Relaxed surfaces of Sr3Nb2O7 (I4/mmm)

Miller indices refer to the conventional cell with roughly a = 4.0 Å, c = 20.8 Å. A slab's termination, or an adsorbate's site, needn't be the most stable one. Unless it was free, the lattice is the bulk crystal's, which may come from another functional.

A (001) slab with Nb2SrO7 beyond the crystal's formula (Nb8O28Sr10), relaxed in r2SCAN:
46
Lattice="4.0216 0 0 0 8.0432 0 0 0 33.9684" pbc="T T F"
O 0 4.484 7.931
Sr 2.011 6.031 7.939
O 0 7.579 7.927
Nb 0 0.015 9.692
Nb 0 4.006 9.696
O 0 2.011 9.828
O 2.011 4.083 9.927
O 2.011 7.982 9.924
O 0 6.034 10.199
Sr 2.011 2.012 11.613
Sr 2.011 6.029 11.767
O 0 0.173 11.891
O 0 3.852 11.897
O 0 6.032 13.748
Nb 0 0.009 13.842
O 2.011 0 13.869
Nb 0 4.012 13.852
O 2.011 4.022 13.882
O 0 2.012 14.03
Sr 2.011 1.996 15.637
Sr 2.011 6.045 15.652
O 0 4.127 15.891
O 0 7.94 15.871
O 2.011 1.905 18.077
O 2.011 6.136 18.098
Sr 0 4.036 18.332
Sr 0 8.031 18.317
O 2.011 4.021 19.938
O 0 2.01 20.087
Nb 2.011 2.02 20.117
O 0 6.033 20.099
Nb 2.011 6.023 20.127
O 2.011 0.001 20.221
O 2.011 2.181 22.072
O 2.011 5.86 22.078
Sr 0 0.003 22.201
Sr 0 4.021 22.356
O 2.011 8.042 23.77
O 0 1.949 24.042
O 0 6.093 24.044
O 2.011 4.022 24.14
Nb 2.011 2.026 24.273
Nb 2.011 6.018 24.276
Sr 0 0.001 26.03
O 2.011 1.548 26.038
O 2.011 6.497 26.041

A (001) slab with O2 beyond the crystal's formula (Nb4O16Sr6), relaxed in r2SCAN:
26
Lattice="4.0216 0 0 0 8.0432 0 0 0 25.7769" pbc="T T F"
Sr 2.011 6.04 7.836
O 0 4.501 7.879
O 0 7.576 7.885
Nb 0 0.028 9.662
O 0 2.013 9.673
Nb 0 3.992 9.652
O 2.011 4.1 9.789
O 2.011 7.965 9.799
O 0 6.034 10.059
Sr 2.011 2.031 11.579
Sr 2.011 6.007 11.603
O 0 0.137 11.75
O 0 3.898 11.741
O 2.011 2.134 14.035
O 2.011 5.895 14.027
Sr 0 0.025 14.174
Sr 0 4.002 14.198
O 2.011 8.041 15.718
O 0 1.933 15.988
O 0 6.111 15.978
Nb 2.011 2.04 16.125
O 2.011 4.019 16.104
Nb 2.011 6.004 16.115
O 2.011 1.531 17.898
O 2.011 6.5 17.892
Sr 0 8.036 17.941
